Relaxed structures from a DFT study of these cases:
- an O vacancy with added 2 H near the interface of HfO2 on Si(001)
- an O vacancy near the interface of HfO2 on Si(001)

They can include metastable forms and reference structures, such as a clean host or a free molecule. Learned potentials proposed many of the starting structures, and made any amorphous part.

A periodic cell (H6Hf39O89Si104, charge +2), relaxed in r2SCAN:
238
Lattice="10.8885 0 0 0 10.8885 0 -0.3885 -0.5417 31.6355" pbc="T T T"
O 1.317 9.334 0.165
O 1.186 4.131 0.282
Si 7.632 8.37 0.377
Si 0.156 10.472 0.402
Si 5.347 10.694 0.426
Si 2.409 3.066 0.53
Si 7.442 3.166 0.724
Si 5.826 4.96 0.718
Si 10.87 5.179 0.656
Si 2.385 8.204 0.678
Si 1.237 1.304 1.673
Si 9.318 9.467 1.69
Si 6.53 1.326 1.832
Si 9.295 4.012 1.919
Si 3.974 4.096 1.927
Si 6.691 6.781 1.891
Si 3.919 9.484 1.874
Si 1.141 6.736 1.971
Si 8.004 -0.031 3.101
Si 10.723 2.59 3.131
Si 2.546 0.002 3.165
Si 5.277 8.111 3.217
Si 10.621 8.141 3.192
Si 5.211 2.643 3.276
Si 2.583 5.429 3.269
Si 8.047 5.46 3.288
Si 9.349 1.292 4.527
Si 1.181 4.002 4.518
Si 1.151 9.511 4.51
Si 6.657 9.504 4.516
Si 3.868 1.3 4.616
Si 6.622 4.052 4.567
Si 3.909 6.796 4.614
Si 9.376 6.792 4.645
Si 5.283 -0.056 5.906
Si 10.691 -0.048 5.91
Si 2.515 2.679 5.936
Si 8.002 2.675 5.893
Si 5.259 5.408 5.944
Si 10.752 5.386 5.916
Si 2.511 8.157 5.907
Si 7.978 8.157 5.93
Si 1.156 1.318 7.275
Si 6.63 1.32 7.268
Si 3.882 4.043 7.29
Si 9.363 4.04 7.254
Si 1.194 6.762 7.288
Si 6.632 6.783 7.279
Si 3.904 9.488 7.26
Si 9.34 9.494 7.295
Si 2.541 -0.039 8.607
Si 5.262 2.685 8.625
Si 10.704 2.687 8.635
Si 8.012 5.414 8.603
Si 5.244 8.119 8.626
Si 10.702 8.121 8.638
Si 7.981 -0.034 8.652
Si 2.535 5.403 8.672
Si 6.643 4.069 9.948
Si 3.874 1.331 9.973
Si 9.354 1.335 9.994
Si 1.159 4.031 10.032
Si 9.357 6.75 10.006
Si 3.919 6.756 10.011
Si 1.195 9.487 9.97
Si 6.595 9.48 9.991
Si -0.139 -0.016 11.325
Si 5.209 -0.038 11.325
Si 7.992 2.73 11.315
Si 2.538 8.117 11.337
Si 7.955 8.095 11.33
Si 2.53 2.662 11.382
Si 5.296 5.385 11.351
Si 10.705 5.409 11.416
Si 6.581 1.382 12.597
Si 9.36 9.482 12.583
Si 3.939 4.02 12.702
Si 1.256 6.742 12.748
Si 3.838 9.509 12.704
Si 1.167 1.325 12.784
Si 9.316 4.035 12.77
Si 6.601 6.753 12.757
Si 8.005 0.038 13.818
Si 10.692 8.133 13.958
Si 5.199 8.156 14.044
Si 5.237 2.62 14.073
Si -0.166 2.741 14.15
Si 2.698 5.38 14.126
Si 2.512 -0.066 14.156
Si 7.945 5.401 14.174
Si 6.655 9.608 15.14
Si 9.226 1.337 15.319
Si 9.463 6.738 15.406
Si 1.102 9.411 15.443
Si 3.943 1.241 15.534
Si 1.283 4.092 15.496
Si 3.984 6.812 15.569
Si 6.502 3.963 15.654
H 5.154 4.047 16.413
Si 8.095 8.327 16.385
Si 10.287 10.585 16.583
Si 0.352 5.863 16.741
Si 2.017 7.621 16.669
Si 5.532 -0.035 16.766
Si 7.659 2.278 16.842
Si 2.391 2.464 16.817
H 1.28 1.438 16.888
Si 5.879 6.077 16.98
O 6.876 7.466 17.213
O 9.122 9.449 17.173
O 6.613 1.086 17.346
H 8.349 2.836 18.028
O 4.991 9.865 17.961
O 10.486 0.383 18.064
H 2.222 8.039 18.073
O -0.016 5.441 18.248
O 2.626 2.646 18.449
O 5.722 5.831 18.576
Hf 5.947 8.061 19.226
O 7.738 8.904 19.294
Hf 1.042 1.467 19.398
Hf 9.197 10.249 19.35
O 1.7 10.384 19.437
O 3.891 7.92 19.632
O 10.579 2.858 19.727
Hf 3.654 10.034 19.71
O 8.542 6.134 19.843
O 8.062 0.917 19.893
O 4.328 1.063 19.957
O 5.965 3.03 20.035
Hf 10.105 4.864 19.994
Hf 3.922 3.19 20.264
O 10.135 8.753 20.285
O 2.495 4.61 20.54
Hf 6.843 4.947 20.521
O 5.529 9.724 20.597
O 8.517 3.766 20.693
O 10.527 0.413 20.752
Hf 6.23 0.945 20.789
O 6.532 7.167 20.865
O 2.07 1.999 21.049
O 4.831 5.079 21.09
Hf 3.31 6.628 21.187
Hf 8.449 7.854 21.215
Hf 9.224 1.999 21.406
Hf 0.839 9.602 21.482
O 0.347 5.286 21.557
O 1.515 7.663 21.586
O 2.91 10.085 21.605
O 7.743 9.834 21.808
O 7.312 1.94 22.209
O 4.043 2.873 22.277
Hf 1.659 3.828 22.324
O 9.149 6.337 22.421
O 4.402 7.709 22.362
O 6.917 4.911 22.542
O 5.237 0.436 22.628
O -0.217 2.84 22.558
Hf 3.192 0.851 22.767
O 10.201 8.727 22.825
Hf 5.745 9.089 22.764
O 3.042 5.459 22.967
Hf 0.179 6.771 23.023
O 1.069 -0.237 23.264
Hf 5.011 4.54 23.267
O 7.466 7.977 23.286
O 9.249 0.781 23.373
O 2.04 2.259 23.688
Hf 8.652 9.771 23.731
Hf 0.213 1.494 24.11
Hf 6.801 1.497 24.134
O 0.875 5.047 24.078
Hf 7.86 6.011 24.052
O 5.946 3.24 24.449
O 1.639 7.742 24.357
O 6.741 10.363 24.359
O 3.301 -0.248 24.503
O 5.75 6.012 24.523
O 9.945 6.667 24.849
O 5.015 8.622 24.76
Hf 2.629 6.017 24.988
O 3.675 4.266 25.11
O 8.565 4.422 25.235
Hf 1.653 9.582 25.296
O 5.168 1.307 25.619
O 0.27 2.876 25.555
O 8.893 9.625 25.713
O 0.728 0.411 25.803
O 8.026 1.524 25.77
Hf 10.537 4.817 25.794
O 7.674 7.043 25.869
Hf 4.759 10.27 25.935
Hf 5.702 7.274 26.113
Hf 4.43 3.004 26.4
O 3.683 6.872 26.499
O 1.431 5.686 26.577
Hf 9.426 7.779 26.598
O 0.364 8.717 26.751
O 3.045 9.51 26.81
Hf 7.833 3.297 26.888
O 5.975 4.201 26.907
O 6.245 9.215 27.053
Hf 8.032 -0.13 27.332
O 2.546 2.701 27.34
Hf 0.51 1.841 27.38
O 9.811 3.401 27.381
O 9.914 6.004 27.531
O 9.837 0.515 27.878
O 4.504 0.322 27.967
O 7.109 1.699 28.023
O 6.145 6.745 28.118
Hf 2.379 6.702 28.154
O 8.911 8.917 28.227
O 1.448 0.239 28.568
O 3.715 5.302 28.673
Hf -0.056 9.739 28.709
O 4.762 2.958 28.767
O 7.85 4.325 28.763
Hf 5.887 4.902 28.893
Hf 3.131 9.952 28.859
Hf 10.143 4.644 29.042
O 1.647 8.487 29.031
O 0.576 2.994 29.102
O 6.944 -0.441 29.208
Hf 2.554 3.633 29.151
O 1.242 5.39 29.206
O 4.364 8.416 29.218
Hf 6.356 8.485 29.191
Hf 5.654 1.172 29.292
O 7.481 7.347 30.488
O 10.207 10.254 30.528
O 4.409 -0.058 30.643
O 2.804 2.438 30.745
O 5.355 4.862 30.803
H 7.273 2.287 30.881
O 9.78 5.13 30.929
H 2.652 6.986 31.159
O 6.075 9.004 31.575

A periodic cell (H6Hf39O89Si104, charge +2), relaxed in r2SCAN:
238
Lattice="10.8885 0 0 0 10.8885 0 -0.3885 -0.5417 31.6355" pbc="T T T"
O 1.189 4.127 0.249
O 1.307 9.33 0.165
Si 7.618 8.353 0.362
Si 0.143 10.463 0.414
Si 5.334 10.677 0.441
Si 2.409 3.057 0.507
Si 7.429 3.153 0.712
Si 5.812 4.949 0.717
Si 10.873 5.168 0.652
Si 2.372 8.195 0.677
Si 1.239 1.295 1.657
Si 9.306 9.445 1.68
Si 6.528 1.307 1.825
Si 9.298 3.991 1.896
Si 3.965 4.075 1.915
Si 6.69 6.765 1.88
Si 3.911 9.462 1.878
Si 1.139 6.717 1.969
Si 8.001 -0.053 3.095
Si 10.721 2.572 3.119
Si 2.54 -0.012 3.16
Si 5.275 8.089 3.214
Si 10.614 8.12 3.186
Si 5.207 2.624 3.265
Si 2.583 5.408 3.264
Si 8.048 5.436 3.269
Si 9.352 1.269 4.515
Si 1.181 3.979 4.51
Si 6.625 4.029 4.546
Si 1.147 9.491 4.498
Si 6.656 9.48 4.51
Si 3.867 1.278 4.61
Si 3.912 6.769 4.608
Si 9.375 6.764 4.635
Si 5.281 -0.081 5.899
Si 10.692 -0.072 5.901
Si 2.514 2.655 5.93
Si 8 2.653 5.877
Si 5.272 5.38 5.928
Si 10.751 5.36 5.906
Si 2.512 8.134 5.894
Si 7.977 8.127 5.921
Si 9.363 4.009 7.242
Si 1.155 1.289 7.272
Si 6.636 1.293 7.256
Si 3.898 4.016 7.272
Si 1.199 6.736 7.276
Si 6.631 6.754 7.274
Si 3.901 9.461 7.252
Si 9.345 9.463 7.283
Si 2.541 -0.07 8.6
Si 7.984 -0.067 8.637
Si 5.266 2.65 8.614
Si 10.699 2.659 8.626
Si 2.558 5.377 8.644
Si 8.015 5.384 8.593
Si 5.245 8.094 8.621
Si 10.706 8.091 8.626
Si 6.648 4.033 9.937
Si 3.883 1.29 9.967
Si 9.351 1.296 9.988
Si 1.187 4.002 9.991
Si 3.92 6.731 10.007
Si 9.364 6.717 9.992
Si 1.196 9.454 9.966
Si 6.6 9.455 9.986
Si 5.22 -0.065 11.334
Si 10.745 -0.056 11.322
Si 7.99 2.69 11.308
Si 5.3 5.351 11.335
Si 2.539 8.092 11.338
Si 7.957 8.06 11.32
Si 2.525 2.619 11.358
Si -0.134 5.377 11.361
Si 6.588 1.354 12.628
Si 9.355 9.443 12.585
Si 3.927 3.98 12.668
Si 9.395 3.989 12.689
Si 1.246 6.721 12.743
Si 6.619 6.702 12.736
Si 3.851 9.47 12.712
Si 1.183 1.272 12.775
Si 8.001 -0.012 13.837
Si 5.219 8.104 14.031
Si 10.687 8.108 13.978
Si 5.179 2.603 14.101
Si -0.154 2.679 14.129
Si 2.662 5.318 14.087
Si 8.07 5.353 14.06
Si 2.511 -0.112 14.171
Si 6.644 9.56 15.162
Si 9.294 1.23 15.327
Si 6.827 3.772 15.294
Si 9.459 6.696 15.41
Si 1.264 4.045 15.485
Si 3.912 6.783 15.511
Si 1.095 9.378 15.481
Si 3.911 1.203 15.574
Si 8.066 8.259 16.402
H 6.266 4.814 16.465
Si 0.344 5.821 16.732
Si 1.997 7.575 16.666
Si 10.276 10.493 16.671
Si 5.53 -0.055 16.78
Si 7.729 2.2 16.786
Si 2.355 2.439 16.847
H 1.229 1.426 16.972
Si 5.637 6.161 17.042
O 6.796 7.377 17.19
O 9.104 9.361 17.177
O 6.609 1.095 17.308
H 8.319 2.887 17.958
O 5.018 9.871 18.013
O 10.445 0.301 18.15
H 2.279 7.941 18.071
O -0.01 5.394 18.24
O 2.61 2.664 18.468
O 5.489 5.889 18.614
O 7.74 8.817 19.245
Hf 5.919 8.065 19.252
Hf 1.016 1.442 19.403
Hf 9.135 10.222 19.519
O 1.741 10.386 19.465
O 10.555 2.838 19.726
O 3.876 7.974 19.696
O 8.534 6.083 19.813
Hf 3.675 10.064 19.77
O 8.028 1 19.871
O 4.321 1.096 19.962
O 5.942 3.061 20.038
Hf 10.107 4.839 19.989
Hf 3.884 3.221 20.275
O 10.213 8.684 20.275
O 2.474 4.652 20.539
Hf 6.844 4.938 20.574
O 8.52 3.769 20.748
O 5.607 9.746 20.678
O 10.562 0.422 20.794
Hf 6.214 1.04 20.785
O 6.528 7.099 20.823
O 2.059 2.023 21.056
O 4.82 5.073 21.132
Hf 3.298 6.618 21.189
Hf 8.445 7.818 21.158
Hf 9.224 1.993 21.43
Hf 0.852 9.591 21.501
O 0.319 5.3 21.564
O 1.544 7.656 21.61
O 8.226 9.89 21.553
O 2.945 10.082 21.66
O 7.3 1.959 22.229
O 4.005 2.909 22.286
Hf 1.64 3.85 22.34
O 9.135 6.383 22.442
O 4.394 7.671 22.41
O 5.193 0.497 22.641
O -0.219 2.865 22.563
O 6.907 4.914 22.584
Hf 3.16 0.897 22.793
Hf 5.593 9.132 22.85
O 10.311 8.746 22.903
O 3.008 5.472 22.983
Hf 0.188 6.789 23.032
O 7.402 8.095 23.119
O 1.089 -0.173 23.267
Hf 4.978 4.572 23.294
O 9.248 0.841 23.395
Hf 8.686 9.802 23.645
O 2.031 2.315 23.724
Hf 0.203 1.536 24.132
O 0.854 5.07 24.1
Hf 7.848 6.066 24.055
Hf 6.797 1.513 24.155
O 6.803 10.386 24.204
O 1.647 7.768 24.374
O 3.285 -0.197 24.546
O 5.864 3.229 24.464
O 5.742 6.064 24.53
O 4.983 8.704 24.807
O 9.931 6.699 24.852
Hf 2.602 6.044 25.016
O 3.67 4.316 25.137
O 8.521 4.485 25.248
Hf 1.615 9.618 25.3
O 0.24 2.92 25.571
O 5.211 1.294 25.697
O 8.902 9.685 25.661
O 0.71 0.453 25.82
O 8.017 1.562 25.783
Hf 10.511 4.865 25.812
O 7.652 7.174 25.795
Hf 4.662 10.311 26.045
Hf 5.685 7.316 26.13
Hf 4.443 3.032 26.403
O 3.667 6.925 26.505
O 1.408 5.732 26.602
Hf 9.415 7.846 26.576
O 0.343 8.759 26.755
Hf 7.823 3.333 26.919
O 5.974 4.246 26.905
O 2.961 9.56 26.861
O 6.218 9.269 27.053
Hf 8.014 -0.092 27.316
O 2.543 2.733 27.338
Hf 0.495 1.884 27.394
O 9.797 3.458 27.394
O 9.875 6.065 27.531
O 9.81 0.566 27.885
O 4.449 0.349 28.03
O 7.084 1.727 28.034
O 6.152 6.786 28.103
Hf 2.388 6.764 28.181
O 8.878 8.971 28.202
O 1.414 0.284 28.597
O 4.762 2.992 28.748
O 3.713 5.343 28.673
Hf -0.09 9.783 28.717
O 7.831 4.356 28.777
Hf 5.876 4.94 28.901
Hf 3.082 9.995 28.946
Hf 10.149 4.709 29.049
O 0.573 3.05 29.097
Hf 2.552 3.67 29.147
O 1.605 8.53 29.059
O 6.912 -0.41 29.215
O 1.241 5.445 29.213
O 4.311 8.415 29.175
Hf 6.318 8.52 29.204
Hf 5.643 1.208 29.325
O 7.453 7.348 30.459
O 10.182 10.252 30.539
O 4.375 -0.073 30.66
O 2.805 2.439 30.713
O 5.334 4.863 30.801
H 7.235 2.275 30.86
O 9.78 5.154 30.935
H 2.637 6.988 31.15
O 6.05 8.987 31.548

A periodic cell (H6Hf39O89Si104), relaxed in r2SCAN:
238
Lattice="10.8885 0 0 0 10.8885 0 -0.3885 -0.5417 31.6355" pbc="T T T"
O 1.321 9.325 0.151
O 1.199 4.128 0.258
Si 7.637 8.36 0.372
Si 0.162 10.466 0.4
Si 5.353 10.688 0.419
Si 2.416 3.057 0.526
Si -0.008 5.171 0.649
Si 7.445 3.159 0.72
Si 5.829 4.955 0.717
Si 2.389 8.199 0.676
Si 1.245 1.296 1.667
Si 9.324 9.458 1.681
Si 6.537 1.314 1.825
Si 9.309 4.002 1.907
Si 3.977 4.086 1.92
Si 6.699 6.774 1.886
Si 3.926 9.478 1.868
Si 1.147 6.725 1.966
Si 8.012 -0.042 3.099
Si 10.73 2.582 3.132
Si 2.553 -0.006 3.165
Si 5.283 8.103 3.216
Si 10.627 8.13 3.19
Si 5.22 2.633 3.269
Si 2.591 5.42 3.269
Si 8.057 5.447 3.28
Si 9.357 1.282 4.528
Si 1.192 3.992 4.521
Si 1.158 9.501 4.508
Si 6.665 9.493 4.517
Si 3.878 1.291 4.616
Si 6.634 4.039 4.557
Si 3.917 6.785 4.616
Si 9.385 6.779 4.643
Si 5.291 -0.066 5.911
Si 10.701 -0.059 5.911
Si 2.526 2.669 5.94
Si 8.007 2.666 5.895
Si 5.278 5.393 5.937
Si 10.759 5.375 5.92
Si 2.52 8.148 5.91
Si 7.986 8.141 5.932
Si 1.164 1.306 7.28
Si 6.642 1.307 7.277
Si 3.906 4.033 7.289
Si 9.37 4.028 7.26
Si 1.205 6.751 7.296
Si 6.638 6.768 7.284
Si 3.91 9.477 7.268
Si 9.352 9.479 7.297
Si 2.55 -0.047 8.615
Si 5.274 2.67 8.638
Si 10.713 2.677 8.639
Si 8.02 5.404 8.614
Si 5.253 8.105 8.636
Si 10.708 8.107 8.647
Si 7.99 -0.055 8.658
Si 2.564 5.392 8.665
Si 3.883 1.314 9.992
Si 9.358 1.321 9.999
Si 1.188 4.024 10.017
Si 6.652 4.058 9.965
Si 3.934 6.741 10.03
Si 9.364 6.739 10.022
Si 1.206 9.474 9.98
Si 6.602 9.463 10.005
Si -0.135 -0.031 11.331
Si 5.229 -0.046 11.347
Si 8.01 2.718 11.323
Si 2.54 2.661 11.391
Si 5.306 5.37 11.38
Si 10.746 5.39 11.394
Si 2.55 8.11 11.351
Si 7.938 8.061 11.357
Si 6.574 1.403 12.62
Si 9.352 9.467 12.581
Si 3.95 3.992 12.733
Si 9.357 4.046 12.74
Si 3.871 9.476 12.727
Si 1.184 1.307 12.786
Si 1.264 6.73 12.757
Si 6.64 6.688 12.812
Si 7.994 0.032 13.806
Si 10.675 8.113 13.96
Si -0.158 2.724 14.132
Si 2.711 5.389 14.145
Si 5.203 8.094 14.075
Si 2.53 -0.081 14.159
Si 5.276 2.66 14.152
Si 7.951 5.246 14.205
Si 6.648 9.593 15.131
Si 9.194 1.351 15.304
Si 9.424 6.702 15.375
Si 1.08 9.412 15.427
Si 3.936 1.24 15.541
Si 1.279 4.089 15.49
Si 3.977 6.788 15.656
Si 6.405 4.032 15.797
Si 8.08 8.308 16.374
Si 10.26 10.593 16.548
H 5.053 3.781 16.681
Si 0.324 5.873 16.711
Si 1.982 7.625 16.653
Si 5.535 -0.036 16.76
Si 7.621 2.297 16.816
Si 2.423 2.496 16.829
H 1.274 1.503 17.011
Si 5.91 6.022 17.009
O 6.859 7.501 17.248
O 9.112 9.443 17.172
O 6.626 1.061 17.363
O 10.486 0.381 18.042
H 8.378 2.784 17.997
O 5 9.866 17.978
H 2.153 8.041 18.066
O -0.037 5.45 18.232
O 2.657 2.686 18.469
O 5.751 5.889 18.654
Hf 5.945 8.059 19.194
Hf 1.046 1.485 19.335
O 7.733 8.921 19.329
Hf 9.201 10.253 19.315
O 1.707 10.41 19.436
O 3.887 7.937 19.64
O 10.586 2.87 19.729
Hf 3.662 10.044 19.693
O 8.066 0.912 19.898
O 8.542 6.168 19.859
O 4.324 1.079 19.973
O 5.962 3.046 20.046
Hf 10.099 4.883 19.968
Hf 3.921 3.207 20.233
O 10.134 8.773 20.28
O 2.497 4.636 20.532
Hf 6.83 4.979 20.495
O 5.513 9.748 20.615
O 10.528 0.428 20.733
O 8.506 3.783 20.655
Hf 6.232 0.956 20.782
O 6.523 7.214 20.892
O 2.066 2.021 21.028
O 4.827 5.099 21.098
Hf 3.305 6.644 21.172
Hf 8.439 7.876 21.209
Hf 9.228 2.019 21.37
O 0.338 5.297 21.543
Hf 0.834 9.629 21.463
O 1.505 7.68 21.58
O 2.903 10.104 21.6
O 7.706 9.852 21.841
O 7.322 1.959 22.196
O 4.032 2.895 22.267
Hf 1.656 3.834 22.294
O 9.146 6.353 22.426
O 4.382 7.719 22.369
O 6.915 4.931 22.532
O 5.244 0.471 22.636
O -0.224 2.851 22.551
Hf 3.198 0.879 22.734
Hf 5.743 9.089 22.74
O 10.186 8.742 22.82
O 3.034 5.466 22.961
Hf 0.173 6.785 23.007
Hf 5.01 4.551 23.247
O 1.056 -0.235 23.263
O 7.461 7.985 23.307
O 9.241 0.788 23.375
O 2.035 2.266 23.671
Hf 8.641 9.78 23.73
Hf 7.853 6.021 24.041
Hf 0.208 1.503 24.092
Hf 6.796 1.507 24.109
O 0.868 5.06 24.069
O 5.956 3.253 24.432
O 1.637 7.751 24.351
O 6.718 10.375 24.382
O 3.303 -0.232 24.484
O 5.742 6.018 24.521
O 9.945 6.678 24.848
O 5.006 8.621 24.756
Hf 2.625 6.024 24.972
O 3.67 4.271 25.105
O 8.565 4.429 25.229
Hf 1.658 9.599 25.271
O 0.267 2.884 25.544
O 5.158 1.328 25.61
O 8.879 9.629 25.715
O 0.728 0.423 25.794
O 8.016 1.53 25.765
Hf 10.535 4.826 25.782
O 7.67 7.038 25.876
Hf 4.772 10.282 25.905
Hf 5.697 7.28 26.107
Hf 4.421 3.013 26.397
O 3.68 6.869 26.496
O 1.429 5.689 26.568
Hf 9.426 7.785 26.588
O 0.36 8.733 26.735
O 3.052 9.519 26.789
Hf 7.829 3.299 26.871
O 5.972 4.203 26.902
O 6.242 9.219 27.053
Hf 8.026 -0.127 27.327
O 2.54 2.706 27.336
Hf 0.504 1.845 27.365
O 9.805 3.402 27.369
O 9.916 6.01 27.526
O 9.835 0.519 27.87
O 4.509 0.329 27.956
O 7.111 1.704 28.024
Hf 2.378 6.698 28.145
O 6.136 6.746 28.118
O 8.913 8.92 28.225
O 1.45 0.242 28.554
O 3.711 5.299 28.672
Hf -0.056 9.743 28.698
O 4.76 2.96 28.761
O 7.851 4.33 28.754
Hf 3.133 9.954 28.831
Hf 5.886 4.902 28.889
Hf 10.134 4.645 29.033
O 1.648 8.487 29.01
O 0.568 2.994 29.093
O 6.945 -0.439 29.204
Hf 2.545 3.631 29.152
O 1.239 5.387 29.196
O 4.36 8.418 29.211
Hf 6.353 8.486 29.19
Hf 5.653 1.175 29.29
O 7.484 7.342 30.477
O 10.219 10.252 30.521
O 4.417 -0.06 30.633
O 2.802 2.424 30.731
O 5.363 4.857 30.798
H 7.259 2.283 30.871
O 9.789 5.127 30.92
H 2.652 6.982 31.153
O 6.077 8.994 31.556

A periodic cell (H6Hf39O89Si104, charge +1, net moment 1 μB), relaxed in r2SCAN:
238
Lattice="10.8885 0 0 0 10.8885 0 -0.3885 -0.5417 31.6355" pbc="T T T"
O 1.292 9.287 0.155
O 1.188 4.096 0.255
Si 7.617 8.325 0.359
Si 0.147 10.439 0.41
Si 5.334 10.66 0.421
Si 2.409 3.025 0.51
Si 7.432 3.128 0.709
Si 5.811 4.922 0.718
Si 10.875 5.139 0.657
Si 2.371 8.166 0.664
Si 1.242 1.263 1.66
Si 9.307 9.418 1.67
Si 6.53 1.279 1.813
Si 3.965 4.043 1.915
Si 9.298 3.962 1.897
Si 6.69 6.737 1.879
Si 3.912 9.438 1.859
Si 1.146 6.689 1.966
Si 10.72 2.54 3.117
Si 7.999 10.804 3.084
Si 2.543 -0.046 3.154
Si 5.271 8.061 3.202
Si 10.614 8.089 3.175
Si 5.208 2.588 3.256
Si 2.583 5.376 3.262
Si 8.048 5.405 3.266
Si 9.35 1.235 4.508
Si 1.181 3.946 4.505
Si 6.624 3.991 4.535
Si 6.655 9.449 4.5
Si 1.147 9.457 4.488
Si 3.87 1.244 4.602
Si 3.913 6.737 4.601
Si 9.377 6.734 4.627
Si 2.514 2.619 5.921
Si 7.997 2.617 5.867
Si 5.27 5.338 5.915
Si 10.75 5.327 5.899
Si 2.51 8.098 5.884
Si 7.976 8.094 5.911
Si 5.282 10.773 5.892
Si 10.69 10.78 5.889
Si 6.636 1.258 7.248
Si 9.358 3.974 7.23
Si 3.901 9.423 7.24
Si 1.153 1.252 7.257
Si 3.896 3.979 7.265
Si 1.2 6.7 7.269
Si 6.633 6.709 7.254
Si 9.346 9.427 7.273
Si 2.538 -0.108 8.585
Si 7.982 -0.106 8.626
Si 5.265 2.612 8.608
Si 10.695 2.62 8.607
Si 2.553 5.338 8.637
Si 8.018 5.351 8.584
Si 5.24 8.038 8.594
Si 10.708 8.056 8.619
Si 6.645 4.004 9.926
Si 6.601 9.386 9.946
Si 3.878 1.243 9.953
Si 9.35 1.263 9.972
Si 1.173 3.963 9.976
Si 3.916 6.691 9.999
Si 9.374 6.678 9.988
Si 1.2 9.417 9.96
Si 5.216 -0.153 11.282
Si 10.744 -0.091 11.307
Si 2.514 2.585 11.332
Si 7.991 2.66 11.287
Si 5.295 5.317 11.33
Si 7.957 8.015 11.304
Si 2.537 8.05 11.34
Si -0.133 5.336 11.368
Si 6.571 1.277 12.528
Si 3.91 3.936 12.644
Si 9.357 9.402 12.566
Si 9.367 3.975 12.695
Si 6.628 6.665 12.732
Si 3.862 9.412 12.715
Si 1.179 1.242 12.758
Si 1.261 6.674 12.759
Si 7.997 -0.028 13.777
Si 5.183 2.499 13.975
Si 10.669 8.056 13.973
Si 2.511 -0.149 14.147
Si -0.153 2.666 14.104
Si 2.719 5.3 14.12
Si 7.998 5.277 14.093
Si 5.235 8.046 14.053
Si 6.648 9.568 15.124
Si 9.247 1.252 15.271
Si 6.595 3.767 15.276
Si 9.405 6.676 15.419
Si 1.118 9.32 15.448
Si 3.914 1.192 15.515
Si 1.261 4.036 15.472
Si 4.076 6.661 15.61
Si 8.075 8.329 16.411
Si 2.066 7.512 16.649
Si 10.307 10.535 16.579
Si 5.522 -0.044 16.745
Si 7.647 2.248 16.707
Si 0.332 5.821 16.715
Si 2.391 2.45 16.814
H 7.149 5.298 16.819
H 1.293 1.416 16.954
Si 5.979 6.144 17.152
O 9.127 9.424 17.197
O 6.617 1.076 17.295
O 6.802 7.645 17.318
H 8.284 2.916 17.87
O 10.477 0.399 18.039
O 4.974 9.923 17.995
H 2.236 7.929 18.061
O -0.041 5.442 18.237
O 2.632 2.695 18.444
O 5.667 5.985 18.739
Hf 5.923 8.163 19.301
Hf 9.19 10.312 19.347
Hf 1.022 1.532 19.38
O 7.727 8.985 19.375
O 1.682 10.452 19.441
O 10.549 2.911 19.732
O 3.853 8.019 19.684
Hf 3.629 10.115 19.719
O 8.04 0.971 19.911
O 8.515 6.218 19.872
O 4.314 1.14 19.991
Hf 10.071 4.928 19.991
O 5.943 3.116 20.06
Hf 3.903 3.258 20.273
O 10.128 8.824 20.295
O 2.482 4.681 20.545
Hf 6.817 5.035 20.56
O 5.498 9.812 20.641
O 8.488 3.833 20.691
O 10.509 0.478 20.752
Hf 6.213 1.014 20.817
O 2.043 2.072 21.04
O 6.519 7.279 20.964
O 4.81 5.152 21.148
Hf 3.286 6.699 21.209
Hf 8.447 7.937 21.255
Hf 9.205 2.067 21.404
Hf 0.815 9.665 21.494
O 0.321 5.342 21.556
O 1.485 7.725 21.608
O 2.877 10.162 21.617
O 7.701 9.9 21.869
O 7.299 2.011 22.227
O 4.01 2.937 22.288
Hf 1.636 3.885 22.322
O 9.126 6.386 22.444
O 4.358 7.78 22.398
O -0.24 2.897 22.566
O 6.902 4.955 22.577
O 5.225 0.513 22.664
Hf 3.181 0.914 22.779
O 10.162 8.777 22.828
Hf 5.741 9.129 22.786
O 3.006 5.516 22.984
Hf 0.154 6.82 23.035
O 1.033 -0.193 23.285
Hf 4.982 4.598 23.288
O 7.466 8.035 23.349
O 9.225 0.84 23.393
O 2.015 2.313 23.688
Hf 8.632 9.83 23.768
Hf 0.19 1.548 24.117
Hf 6.78 1.548 24.147
O 0.846 5.097 24.089
Hf 7.844 6.059 24.077
O 1.61 7.794 24.371
O 6.713 10.417 24.398
O 3.282 -0.188 24.515
O 5.907 3.281 24.464
O 5.731 6.065 24.54
O 4.997 8.669 24.778
O 9.925 6.715 24.869
Hf 2.601 6.071 25.005
O 3.653 4.324 25.125
O 8.55 4.463 25.257
Hf 1.632 9.634 25.304
O 0.256 2.924 25.565
O 5.154 1.355 25.651
O 8.861 9.666 25.746
O 0.702 0.461 25.811
O 8.003 1.566 25.791
Hf 10.521 4.863 25.81
O 7.656 7.071 25.906
Hf 4.743 10.317 25.947
Hf 5.683 7.32 26.132
Hf 4.419 3.057 26.41
O 3.666 6.917 26.512
O 1.414 5.735 26.596
Hf 9.408 7.817 26.62
O 0.338 8.772 26.754
O 3.023 9.556 26.814
Hf 7.826 3.329 26.91
O 5.974 4.238 26.92
O 6.218 9.246 27.078
O 2.531 2.738 27.345
Hf 8.011 -0.099 27.364
Hf 0.494 1.879 27.388
O 9.803 3.44 27.395
O 9.902 6.045 27.551
O 9.819 0.558 27.896
O 4.492 0.344 27.988
O 7.098 1.728 28.056
O 6.119 6.771 28.129
Hf 2.39 6.74 28.182
O 8.897 8.955 28.249
O 1.435 0.275 28.572
O 3.713 5.32 28.674
Hf -0.071 9.775 28.715
O 4.753 2.982 28.759
O 7.843 4.353 28.782
Hf 5.883 4.929 28.908
Hf 3.109 9.985 28.87
O 1.622 8.522 29.034
O 0.57 3.026 29.11
Hf 10.144 4.679 29.056
O 6.919 -0.422 29.231
Hf 2.549 3.654 29.161
O 1.243 5.419 29.22
O 4.309 8.405 29.197
Hf 6.311 8.504 29.209
Hf 5.637 1.2 29.316
O 7.45 7.316 30.46
O 10.204 10.26 30.541
O 4.389 -0.081 30.642
O 2.803 2.409 30.719
O 5.323 4.843 30.807
H 7.247 2.257 30.86
O 9.781 5.13 30.944
H 2.633 6.957 31.136
O 6.052 8.962 31.547
